Relaxed structures from a DFT study of a vacancy of As in GaAs (F-43m)

They can include metastable forms and reference structures, such as a clean host or a free molecule. Learned potentials proposed many of the starting structures, and made any amorphous part.

A periodic cell (As107Ga108, charge -1), relaxed in HSE06:
215
Lattice="0 0 -17.0037 17.0042 0 0 0 -17.0043 0" pbc="T T T"
Ga 2.796 -14.236 -16.959
Ga 0.08 -11.308 -17.001
Ga 5.708 -5.605 -16.963
Ga 8.524 -2.815 -17
Ga 16.984 -0.02 -16.999
As 6.86 -10.01 -15.812
As 1.641 -9.829 -15.812
As 1.385 -15.638 -15.555
As 7.086 -15.6 -15.586
As 12.761 -15.56 -15.588
As 4.23 -12.794 -15.61
As 9.898 -12.744 -15.602
As 15.622 -12.722 -15.597
As 12.753 -9.919 -15.595
As 4.271 -7.053 -15.623
As 9.882 -7.117 -15.6
As 15.608 -7.094 -15.602
As 12.744 -4.279 -15.589
As 1.415 -4.238 -15.586
As 7.116 -4.2 -15.556
As 4.251 -1.417 -15.579
As 9.94 -1.402 -15.582
As 15.566 -1.432 -15.581
Ga 2.833 -11.312 -14.251
Ga 8.376 -11.317 -14.296
Ga 0.125 -8.52 -14.294
Ga 5.666 -8.53 -14.254
Ga 8.509 -17.001 -14.163
Ga 14.164 -16.995 -14.169
Ga -0.002 -14.162 -14.168
Ga 5.665 -14.174 -14.186
Ga 11.328 -14.146 -14.174
Ga 14.189 -11.325 -14.18
Ga 11.316 -8.514 -14.181
Ga 2.836 -5.67 -14.191
Ga 8.502 -5.678 -14.169
Ga 14.177 -5.692 -14.174
Ga 11.341 -2.844 -14.17
Ga 16.998 -2.837 -14.162
Ga 5.672 -2.815 -14.149
Ga 2.831 -0.019 -14.148
As 4.247 -15.583 -12.753
As 9.921 -15.573 -12.75
As 1.427 -12.723 -12.787
As 7.07 -12.744 -12.775
As 12.758 -12.735 -12.759
As 4.25 -9.92 -12.79
As 9.855 -9.94 -12.817
As 15.65 -9.898 -12.816
As 1.433 -7.095 -12.775
As 7.072 -7.116 -12.79
As 12.747 -7.103 -12.759
As 4.254 -4.257 -12.757
As 9.922 -4.26 -12.75
As 15.584 -4.265 -12.75
As 12.753 -1.417 -12.753
As 15.583 -15.579 -12.749
As 1.411 -1.43 -12.732
As 7.091 -1.402 -12.732
Ga 2.835 -14.142 -11.353
Ga 0.01 -11.326 -11.354
Ga 5.657 -11.325 -11.353
Ga 11.311 -11.323 -11.361
Ga 2.845 -8.515 -11.351
Ga 8.491 -8.513 -11.356
Ga 14.195 -8.513 -11.36
Ga 5.666 -5.697 -11.355
Ga 0 -16.994 -11.329
Ga 5.667 -16.986 -11.324
Ga 11.335 -17.001 -11.337
Ga 14.168 -14.157 -11.332
Ga 8.498 -14.146 -11.344
Ga 0.004 -5.692 -11.344
Ga 11.339 -5.68 -11.334
Ga 2.835 -2.852 -11.324
Ga 8.502 -2.844 -11.331
Ga 14.171 -2.837 -11.336
As 1.419 -15.56 -9.925
As 7.084 -15.56 -9.911
As 12.753 -15.582 -9.919
As 4.251 -12.739 -9.919
As 9.914 -12.735 -9.915
As 15.593 -12.736 -9.923
As 1.424 -9.919 -9.919
As 7.077 -9.919 -9.92
As 12.753 -9.92 -9.919
As 4.251 -7.099 -9.919
As 9.913 -7.103 -9.925
As 15.593 -7.103 -9.914
As 1.418 -4.278 -9.911
As 7.083 -4.278 -9.928
As 12.753 -4.256 -9.919
As 4.252 -1.416 -9.918
As 9.919 -1.417 -9.92
As 15.587 -1.416 -9.919
Ga 2.836 -16.984 -8.51
Ga 8.503 -16.995 -8.508
Ga 14.172 -17 -8.5
Ga 11.34 -14.157 -8.504
Ga 0.005 -14.145 -8.492
Ga 5.668 -14.142 -8.483
Ga 2.846 -11.324 -8.485
Ga 8.493 -11.325 -8.483
Ga 14.196 -11.324 -8.476
Ga 0.01 -8.514 -8.482
Ga 5.657 -8.514 -8.485
Ga 11.312 -8.513 -8.477
Ga 2.835 -5.696 -8.483
Ga 8.498 -5.691 -8.495
Ga 14.168 -5.68 -8.504
Ga 5.667 -2.853 -8.514
Ga 0 -2.843 -8.507
Ga 11.336 -2.837 -8.501
As 4.256 -15.579 -7.079
As 9.923 -15.579 -7.089
As 15.586 -15.573 -7.087
As 1.434 -12.742 -7.061
As 7.075 -12.722 -7.051
As 12.75 -12.736 -7.079
As 1.429 -7.116 -7.05
As 7.07 -7.094 -7.064
As 12.758 -7.103 -7.079
As 4.247 -4.255 -7.084
As 9.922 -4.265 -7.088
As 15.584 -4.259 -7.088
As 1.412 -1.402 -7.104
As 7.091 -1.432 -7.107
As 12.754 -1.417 -7.085
As 4.25 -9.918 -7.048
As 9.857 -9.898 -7.022
As 15.651 -9.941 -7.022
Ga 11.344 -16.994 -5.668
Ga 16.999 -17.001 -5.674
Ga 8.504 -14.162 -5.67
Ga 14.181 -14.145 -5.663
Ga 11.318 -11.326 -5.658
Ga 14.19 -8.514 -5.658
Ga -0.001 -5.677 -5.669
Ga 5.666 -5.665 -5.652
Ga 11.328 -5.692 -5.664
Ga 2.83 -2.815 -5.688
Ga 8.51 -2.837 -5.674
Ga 14.165 -2.843 -5.668
Ga 5.673 -0.02 -5.688
Ga 2.838 -14.166 -5.643
Ga 5.67 -11.308 -5.588
Ga 2.832 -8.53 -5.584
Ga 0.127 -11.315 -5.541
Ga 8.378 -8.52 -5.543
As 1.418 -15.599 -4.25
As 7.117 -15.638 -4.283
As 1.386 -4.201 -4.282
As 7.086 -4.238 -4.253
As 4.251 -1.417 -4.259
As 9.94 -1.43 -4.257
As 15.568 -1.402 -4.256
As 12.747 -15.56 -4.249
As 4.28 -12.785 -4.217
As 9.885 -12.723 -4.241
As 15.611 -12.742 -4.234
As 12.753 -9.919 -4.244
As 9.898 -7.095 -4.235
As 15.622 -7.116 -4.24
As 4.228 -7.046 -4.228
As 12.761 -4.278 -4.25
As 1.646 -10.015 -4.023
As 6.86 -9.829 -4.028
Ga 5.713 -14.236 -2.872
Ga 2.794 -5.605 -2.875
Ga 14.162 -16.984 -2.833
Ga 0.025 -14.167 -2.83
Ga 11.319 -14.143 -2.833
Ga 8.421 -11.312 -2.835
Ga 14.187 -11.324 -2.822
Ga 0.084 -8.53 -2.837
Ga 11.321 -8.515 -2.822
Ga 8.481 -5.67 -2.832
Ga 14.189 -5.697 -2.833
Ga 11.348 -2.852 -2.833
Ga 5.665 -2.829 -2.83
Ga 16.984 -2.815 -2.838
Ga 2.839 -0.006 -2.829
Ga 8.524 -0.019 -2.837
Ga 3.278 -11.43 -2.39
Ga 5.231 -8.411 -2.416
As 4.252 -15.597 -1.416
As 9.919 -15.583 -1.421
As 15.593 -15.579 -1.412
As 1.452 -12.785 -1.388
As 7.062 -12.794 -1.439
As 12.753 -12.739 -1.417
As 9.882 -9.92 -1.418
As 15.624 -9.918 -1.418
As 7.049 -7.053 -1.397
As 12.753 -7.099 -1.417
As 1.441 -7.046 -1.44
As 9.915 -4.257 -1.414
As 15.589 -4.255 -1.421
As 4.251 -4.241 -1.417
As 1.409 -1.417 -1.417
As 7.093 -1.417 -1.417
As 12.754 -1.416 -1.417
Ga 5.245 -11.437 -0.424
Ga 3.253 -8.412 -0.437
Ga 11.349 -16.986 -0.001
Ga 8.487 -14.174 -0.003
Ga 14.189 -14.142 -0.001
Ga 11.32 -11.325 -0.011
Ga 8.419 -8.53 -0.003
Ga 14.187 -8.514 -0.011
Ga 0.016 -5.665 -0.002
Ga 11.317 -5.697 -0.002
Ga 14.158 -2.853 -0.002
Ga 2.838 -2.829 -0.003
Ga 5.666 -0.006 -0.002

A periodic cell (As107Ga108, charge +2, net moment 1 μB), relaxed in HSE06:
215
Lattice="0 0 -17.0037 17.0042 0 0 0 -17.0043 0" pbc="T T T"
As 1.415 -15.587 -15.589
As 7.089 -15.587 -15.587
As 12.753 -15.587 -15.587
As 4.251 -12.752 -15.591
As 9.923 -12.757 -15.591
As 15.587 -12.753 -15.588
As 1.414 -9.914 -15.59
As 7.084 -9.918 -15.606
As 12.753 -9.923 -15.587
As 4.245 -7.079 -15.594
As 9.918 -7.085 -15.591
As 15.586 -7.083 -15.589
As 1.415 -4.249 -15.589
As 7.08 -4.248 -15.59
As 12.753 -4.249 -15.589
As 4.249 -1.415 -15.589
As 9.92 -1.417 -15.588
As 15.586 -1.416 -15.588
Ga 5.653 -14.182 -14.182
Ga 11.338 -14.172 -14.172
Ga 17.001 -14.175 -14.175
Ga 2.818 -11.35 -14.186
Ga 8.499 -11.332 -14.205
Ga 14.174 -11.337 -14.172
Ga 5.669 -8.503 -14.207
Ga 11.347 -8.487 -14.182
Ga 17 -8.501 -14.174
Ga 2.83 -5.664 -14.174
Ga 8.516 -5.652 -14.186
Ga 14.173 -5.663 -14.175
Ga 5.667 -2.829 -14.174
Ga 11.341 -2.831 -14.175
Ga 17.003 -2.832 -14.173
Ga 2.829 -0.002 -14.175
Ga 8.503 -0.003 -14.172
Ga 14.171 -0.001 -14.172
As 4.251 -15.59 -12.753
As 9.922 -15.59 -12.756
As 15.587 -15.587 -12.754
As 1.413 -12.752 -12.753
As 7.115 -12.758 -12.76
As 12.756 -12.756 -12.756
As 4.237 -9.885 -12.767
As 9.924 -9.949 -12.759
As 15.587 -9.919 -12.757
As 1.41 -7.079 -12.759
As 7.051 -7.071 -12.767
As 12.756 -7.085 -12.753
As 4.245 -4.244 -12.759
As 9.918 -4.247 -12.753
As 15.586 -4.249 -12.755
As 1.415 -1.415 -12.755
As 7.085 -1.417 -12.757
As 12.753 -1.416 -12.754
Ga 5.527 -11.466 -11.478
Ga 8.631 -8.362 -11.476
Ga 2.822 -14.181 -11.351
Ga 11.347 -5.656 -11.351
Ga 8.493 -14.208 -11.333
Ga 14.174 -14.173 -11.336
Ga 11.374 -11.327 -11.333
Ga 16.993 -11.341 -11.341
Ga 2.797 -8.504 -11.335
Ga 14.182 -8.496 -11.342
Ga 17 -5.664 -11.337
Ga 5.67 -5.631 -11.335
Ga 2.83 -2.829 -11.337
Ga 8.507 -2.823 -11.341
Ga 14.171 -2.833 -11.339
Ga -0.001 -0.001 -11.339
Ga 5.662 -0.012 -11.342
Ga 11.339 -0.004 -11.336
As 9.94 -12.774 -9.955
As 4.236 -7.07 -9.954
As 1.417 -15.587 -9.915
As 7.086 -15.61 -9.919
As 12.759 -15.593 -9.923
As 4.245 -12.758 -9.89
As 15.588 -12.757 -9.919
As 1.398 -9.918 -9.92
As 12.776 -9.92 -9.919
As 9.924 -7.079 -9.889
As 15.587 -7.081 -9.92
As 12.753 -4.251 -9.915
As 1.414 -4.248 -9.924
As 7.084 -4.232 -9.92
As 4.247 -1.417 -9.919
As 9.923 -1.418 -9.919
As 15.587 -1.417 -9.919
Ga 5.671 -14.207 -8.512
Ga 11.359 -14.193 -8.485
Ga 17.002 -14.174 -8.501
Ga 2.799 -11.332 -8.506
Ga 14.184 -11.343 -8.495
Ga 11.374 -8.505 -8.512
Ga 16.993 -8.497 -8.497
Ga 2.818 -5.652 -8.488
Ga 14.174 -5.666 -8.501
Ga 8.499 -5.633 -8.506
Ga -0.001 -2.833 -8.499
Ga 5.663 -2.823 -8.497
Ga 11.34 -2.831 -8.501
Ga 2.832 -0.003 -8.501
Ga 8.509 -0.014 -8.495
Ga 14.174 -0.004 -8.497
Ga 5.523 -8.356 -8.369
Ga 8.71 -11.544 -8.294
As 4.248 -15.59 -7.082
As 9.921 -15.594 -7.083
As 15.589 -15.589 -7.084
As 1.413 -12.757 -7.082
As 7.05 -12.773 -7.065
As 12.76 -12.755 -7.083
As 4.244 -9.949 -7.08
As 9.939 -9.883 -7.065
As 15.588 -9.919 -7.081
As 1.413 -7.084 -7.086
As 7.115 -7.078 -7.08
As 12.756 -7.082 -7.082
As 15.587 -4.25 -7.085
As 4.251 -4.247 -7.086
As 9.923 -4.247 -7.082
As 1.416 -1.417 -7.085
As 7.085 -1.418 -7.081
As 12.755 -1.418 -7.084
Ga 2.832 -14.172 -5.666
Ga 14.177 -14.178 -5.661
Ga 17.002 -11.337 -5.665
Ga 2.822 -8.487 -5.656
Ga 14.174 -8.502 -5.666
Ga 5.653 -5.656 -5.656
Ga 11.338 -5.666 -5.666
Ga 17.001 -5.663 -5.663
Ga 2.829 -2.83 -5.663
Ga 8.503 -2.831 -5.665
Ga 14.172 -2.834 -5.665
Ga 0 -0.002 -5.665
Ga 5.668 -0.004 -5.666
Ga 11.344 -0.006 -5.661
Ga 8.519 -14.193 -5.645
Ga 11.359 -11.353 -5.645
Ga 5.671 -11.327 -5.63
Ga 8.493 -8.505 -5.63
As 1.417 -15.587 -4.251
As 1.417 -9.923 -4.251
As 15.586 -7.084 -4.251
As 7.089 -4.251 -4.251
As 12.753 -4.251 -4.251
As 1.415 -4.249 -4.251
As 4.25 -1.416 -4.251
As 15.587 -1.417 -4.251
As 7.081 -15.593 -4.245
As 12.755 -15.589 -4.249
As 4.248 -12.756 -4.248
As 9.921 -12.755 -4.245
As 15.589 -12.754 -4.25
As 7.086 -9.92 -4.228
As 12.759 -9.915 -4.245
As 4.251 -7.085 -4.248
As 9.922 -7.082 -4.248
As 9.92 -1.418 -4.25
Ga 0 -14.173 -2.832
Ga 5.668 -14.173 -2.83
Ga 11.344 -14.178 -2.828
Ga 2.832 -11.337 -2.831
Ga 8.509 -11.343 -2.82
Ga 14.174 -11.341 -2.83
Ga -0.001 -8.499 -2.833
Ga 5.662 -8.496 -2.822
Ga 11.339 -8.502 -2.83
Ga 2.829 -5.663 -2.831
Ga 8.503 -5.666 -2.831
Ga 14.171 -5.666 -2.833
Ga -0.001 -2.832 -2.832
Ga 5.665 -2.833 -2.833
Ga 11.339 -2.834 -2.832
Ga 2.832 -0.001 -2.833
Ga 8.507 -0.004 -2.83
Ga 14.173 -0.003 -2.831
As 4.25 -15.587 -1.418
As 9.92 -15.589 -1.416
As 15.587 -15.588 -1.417
As 1.416 -12.753 -1.418
As 7.085 -12.757 -1.416
As 12.755 -12.754 -1.416
As 4.247 -9.919 -1.417
As 9.923 -9.919 -1.416
As 15.587 -9.919 -1.417
As 1.415 -7.083 -1.419
As 7.085 -7.081 -1.417
As 12.753 -7.084 -1.418
As 9.919 -4.25 -1.418
As 4.249 -4.249 -1.419
As 15.586 -4.25 -1.418
As 1.416 -1.416 -1.418
As 7.085 -1.417 -1.417
As 12.754 -1.417 -1.417
Ga 2.829 -14.175 -0.004
Ga 8.503 -14.174 -0.003
Ga 14.172 -14.173 0
Ga -0.001 -11.339 -0.001
Ga 5.663 -11.341 -0.011
Ga 11.34 -11.337 -0.003
Ga 2.83 -8.501 -0.005
Ga 8.507 -8.497 -0.011
Ga 14.171 -8.5 -0.001
Ga 5.667 -5.663 -0.005
Ga 11.341 -5.663 -0.003
Ga 17.003 -5.665 -0.002
Ga 2.831 -2.832 -0.002
Ga 8.505 -2.833 -0.001
Ga 14.172 -2.833 -0.002
Ga -0.001 -0.002 -0.002
Ga 5.666 -0.001 -0.001
Ga 11.339 -0.002 0

A periodic cell (As107Ga108, charge +1), relaxed in HSE06:
215
Lattice="0 0 -17.0037 17.0042 0 0 0 -17.0043 0" pbc="T T T"
Ga 8.529 -14.197 -16.983
Ga 0.02 -11.286 -16.992
Ga 5.696 -5.635 -16.976
Ga 8.515 -2.825 -17.001
Ga 5.679 -0.021 -16.993
Ga 11.352 0.001 -17
Ga 5.919 -11.571 -16.754
As 1.589 -9.858 -15.764
As 4.264 -7.106 -15.651
As 1.415 -15.585 -15.587
As 7.091 -15.599 -15.581
As 12.767 -15.576 -15.59
As 4.219 -12.78 -15.563
As 9.929 -12.752 -15.585
As 15.606 -12.731 -15.598
As 7.117 -9.873 -15.556
As 12.756 -9.915 -15.59
As 9.917 -7.079 -15.585
As 15.605 -7.092 -15.604
As 1.424 -4.252 -15.598
As 12.76 -4.256 -15.59
As 7.101 -4.22 -15.571
As 4.25 -1.422 -15.584
As 9.933 -1.412 -15.584
As 15.589 -1.419 -15.591
Ga 0.092 -8.507 -14.265
Ga 0.001 -14.157 -14.174
Ga 11.349 -14.17 -14.163
Ga 2.816 -11.284 -14.193
Ga 14.183 -11.326 -14.174
Ga 5.641 -8.471 -14.162
Ga 11.339 -8.499 -14.176
Ga 2.838 -5.692 -14.208
Ga 8.506 -5.658 -14.167
Ga 14.183 -5.676 -14.177
Ga 0.004 -2.839 -14.177
Ga 5.671 -2.825 -14.157
Ga 11.346 -2.838 -14.168
Ga 2.835 -0.003 -14.173
Ga 8.516 -0.007 -14.157
Ga 14.176 0.001 -14.173
Ga 5.689 -14.197 -14.143
Ga 8.529 -11.35 -14.144
As 15.591 -15.581 -12.761
As 1.424 -12.732 -12.775
As 12.762 -12.743 -12.755
As 4.253 -9.915 -12.756
As 15.637 -9.902 -12.807
As 1.43 -7.092 -12.775
As 7.087 -7.079 -12.756
As 12.757 -7.086 -12.759
As 4.253 -4.269 -12.774
As 15.59 -4.253 -12.76
As 1.418 -1.419 -12.759
As 12.757 -1.414 -12.755
As 4.247 -15.594 -12.745
As 9.925 -15.582 -12.748
As 7.087 -12.752 -12.744
As 9.927 -9.911 -12.746
As 9.925 -4.25 -12.748
As 7.088 -1.412 -12.74
Ga 0.001 -11.326 -11.351
Ga 14.192 -8.503 -11.362
Ga 0.004 -5.675 -11.352
Ga 2.836 -2.846 -11.35
Ga 2.834 -14.153 -11.348
Ga 8.509 -14.17 -11.324
Ga 14.171 -14.169 -11.34
Ga 5.668 -11.329 -11.332
Ga 11.342 -11.335 -11.33
Ga 2.836 -8.498 -11.339
Ga 8.497 -8.499 -11.334
Ga 5.667 -5.667 -11.336
Ga 11.339 -5.671 -11.333
Ga 8.504 -2.838 -11.327
Ga 14.172 -2.835 -11.34
Ga 0 0.001 -11.344
Ga 5.673 0.001 -11.32
Ga 11.339 -0.002 -11.333
As 1.417 -15.576 -9.935
As 7.083 -15.576 -9.906
As 12.752 -15.582 -9.921
As 4.249 -12.746 -9.921
As 9.917 -12.743 -9.911
As 15.586 -12.743 -9.931
As 1.415 -9.914 -9.926
As 7.083 -9.915 -9.916
As 12.751 -9.907 -9.922
As 4.249 -7.083 -9.921
As 9.913 -7.086 -9.915
As 15.588 -7.085 -9.928
As 1.416 -4.256 -9.93
As 7.082 -4.256 -9.912
As 12.751 -4.249 -9.921
As 4.251 -1.429 -9.921
As 9.918 -1.414 -9.915
As 15.586 -1.413 -9.926
Ga 5.666 -14.152 -8.493
Ga 11.333 -14.169 -8.501
Ga 16.996 -14.169 -8.516
Ga 2.831 -11.328 -8.509
Ga 8.498 -11.326 -8.49
Ga 14.161 -11.334 -8.512
Ga 0.001 -8.498 -8.509
Ga 5.663 -8.498 -8.502
Ga 11.311 -8.503 -8.481
Ga 2.832 -5.665 -8.505
Ga 8.495 -5.676 -8.49
Ga 14.164 -5.671 -8.509
Ga 5.663 -2.846 -8.491
Ga 11.332 -2.835 -8.501
Ga 17 -2.837 -8.514
Ga 2.827 0.001 -8.519
Ga 8.499 0.001 -8.497
Ga 14.165 -0.001 -8.507
As 4.253 -15.59 -7.093
As 9.912 -15.581 -7.081
As 15.579 -15.581 -7.093
As 1.412 -12.75 -7.097
As 7.075 -12.731 -7.066
As 12.742 -12.743 -7.086
As 4.244 -9.915 -7.086
As 15.575 -9.909 -7.097
As 1.41 -7.078 -7.089
As 7.069 -7.092 -7.067
As 12.744 -7.085 -7.084
As 4.247 -4.268 -7.069
As 9.913 -4.253 -7.083
As 15.578 -4.249 -7.095
As 1.411 -1.412 -7.101
As 7.081 -1.419 -7.083
As 12.746 -1.413 -7.087
As 9.865 -9.902 -7.035
Ga 2.811 -14.191 -5.692
Ga 8.498 -14.157 -5.667
Ga 14.157 -14.169 -5.677
Ga 11.321 -11.326 -5.668
Ga 16.976 -11.348 -5.697
Ga 2.854 -8.47 -5.68
Ga 14.163 -8.498 -5.668
Ga 11.32 -5.675 -5.665
Ga 16.997 -5.657 -5.675
Ga 2.829 -2.826 -5.684
Ga 8.496 -2.839 -5.665
Ga 14.158 -2.837 -5.673
Ga 5.665 -0.003 -5.668
Ga 11.329 0.001 -5.668
Ga 16.99 -0.006 -5.683
Ga 5.681 -11.286 -5.648
Ga 8.408 -8.507 -5.576
Ga 5.661 -5.69 -5.636
As 1.409 -15.598 -4.259
As 7.085 -15.585 -4.254
As 12.738 -15.576 -4.252
As 4.279 -12.771 -4.269
As 15.576 -12.751 -4.256
As 1.382 -9.873 -4.286
As 12.746 -9.914 -4.253
As 15.584 -7.078 -4.259
As 12.742 -4.256 -4.252
As 1.398 -4.221 -4.271
As 4.25 -1.421 -4.257
As 9.914 -1.419 -4.25
As 15.572 -1.412 -4.257
As 9.897 -12.732 -4.245
As 4.235 -7.104 -4.197
As 9.898 -7.092 -4.238
As 7.075 -4.252 -4.244
As 6.908 -9.858 -4.08
Ga 2.606 -11.535 -3.062
Ga 16.981 -14.191 -2.858
Ga 8.48 -11.284 -2.852
Ga 2.802 -5.638 -2.866
Ga 5.651 -14.211 -2.821
Ga 11.325 -14.153 -2.834
Ga 14.164 -11.328 -2.837
Ga 11.333 -8.498 -2.832
Ga 16.992 -8.47 -2.815
Ga 8.464 -5.692 -2.831
Ga 14.168 -5.665 -2.836
Ga 5.658 -2.837 -2.827
Ga 11.322 -2.846 -2.832
Ga 16.989 -2.826 -2.839
Ga 2.822 -0.021 -2.847
Ga 8.499 -0.003 -2.833
Ga 14.153 0.001 -2.841
Ga 5.309 -8.57 -2.487
As 4.25 -15.625 -1.418
As 9.927 -15.594 -1.422
As 15.58 -15.59 -1.416
As 1.4 -12.771 -1.39
As 7.109 -12.78 -1.45
As 12.752 -12.746 -1.419
As 9.917 -9.915 -1.415
As 15.587 -9.915 -1.424
As 1.471 -7.104 -1.434
As 7.021 -7.106 -1.405
As 12.752 -7.083 -1.419
As 4.249 -4.259 -1.42
As 9.898 -4.269 -1.416
As 15.603 -4.268 -1.421
As 1.411 -1.421 -1.419
As 7.088 -1.422 -1.419
As 12.752 -1.429 -1.418
Ga 3.182 -8.57 -0.36
Ga 2.848 -14.211 -0.017
Ga 14.18 -14.152 -0.003
Ga 11.34 -11.329 0
Ga 8.51 -8.471 -0.028
Ga 14.171 -8.498 -0.006
Ga 0.033 -5.69 -0.007
Ga 11.336 -5.667 -0.001
Ga 2.841 -2.837 -0.01
Ga 14.182 -2.846 -0.005
Ga 0.001 -0.003 -0.003
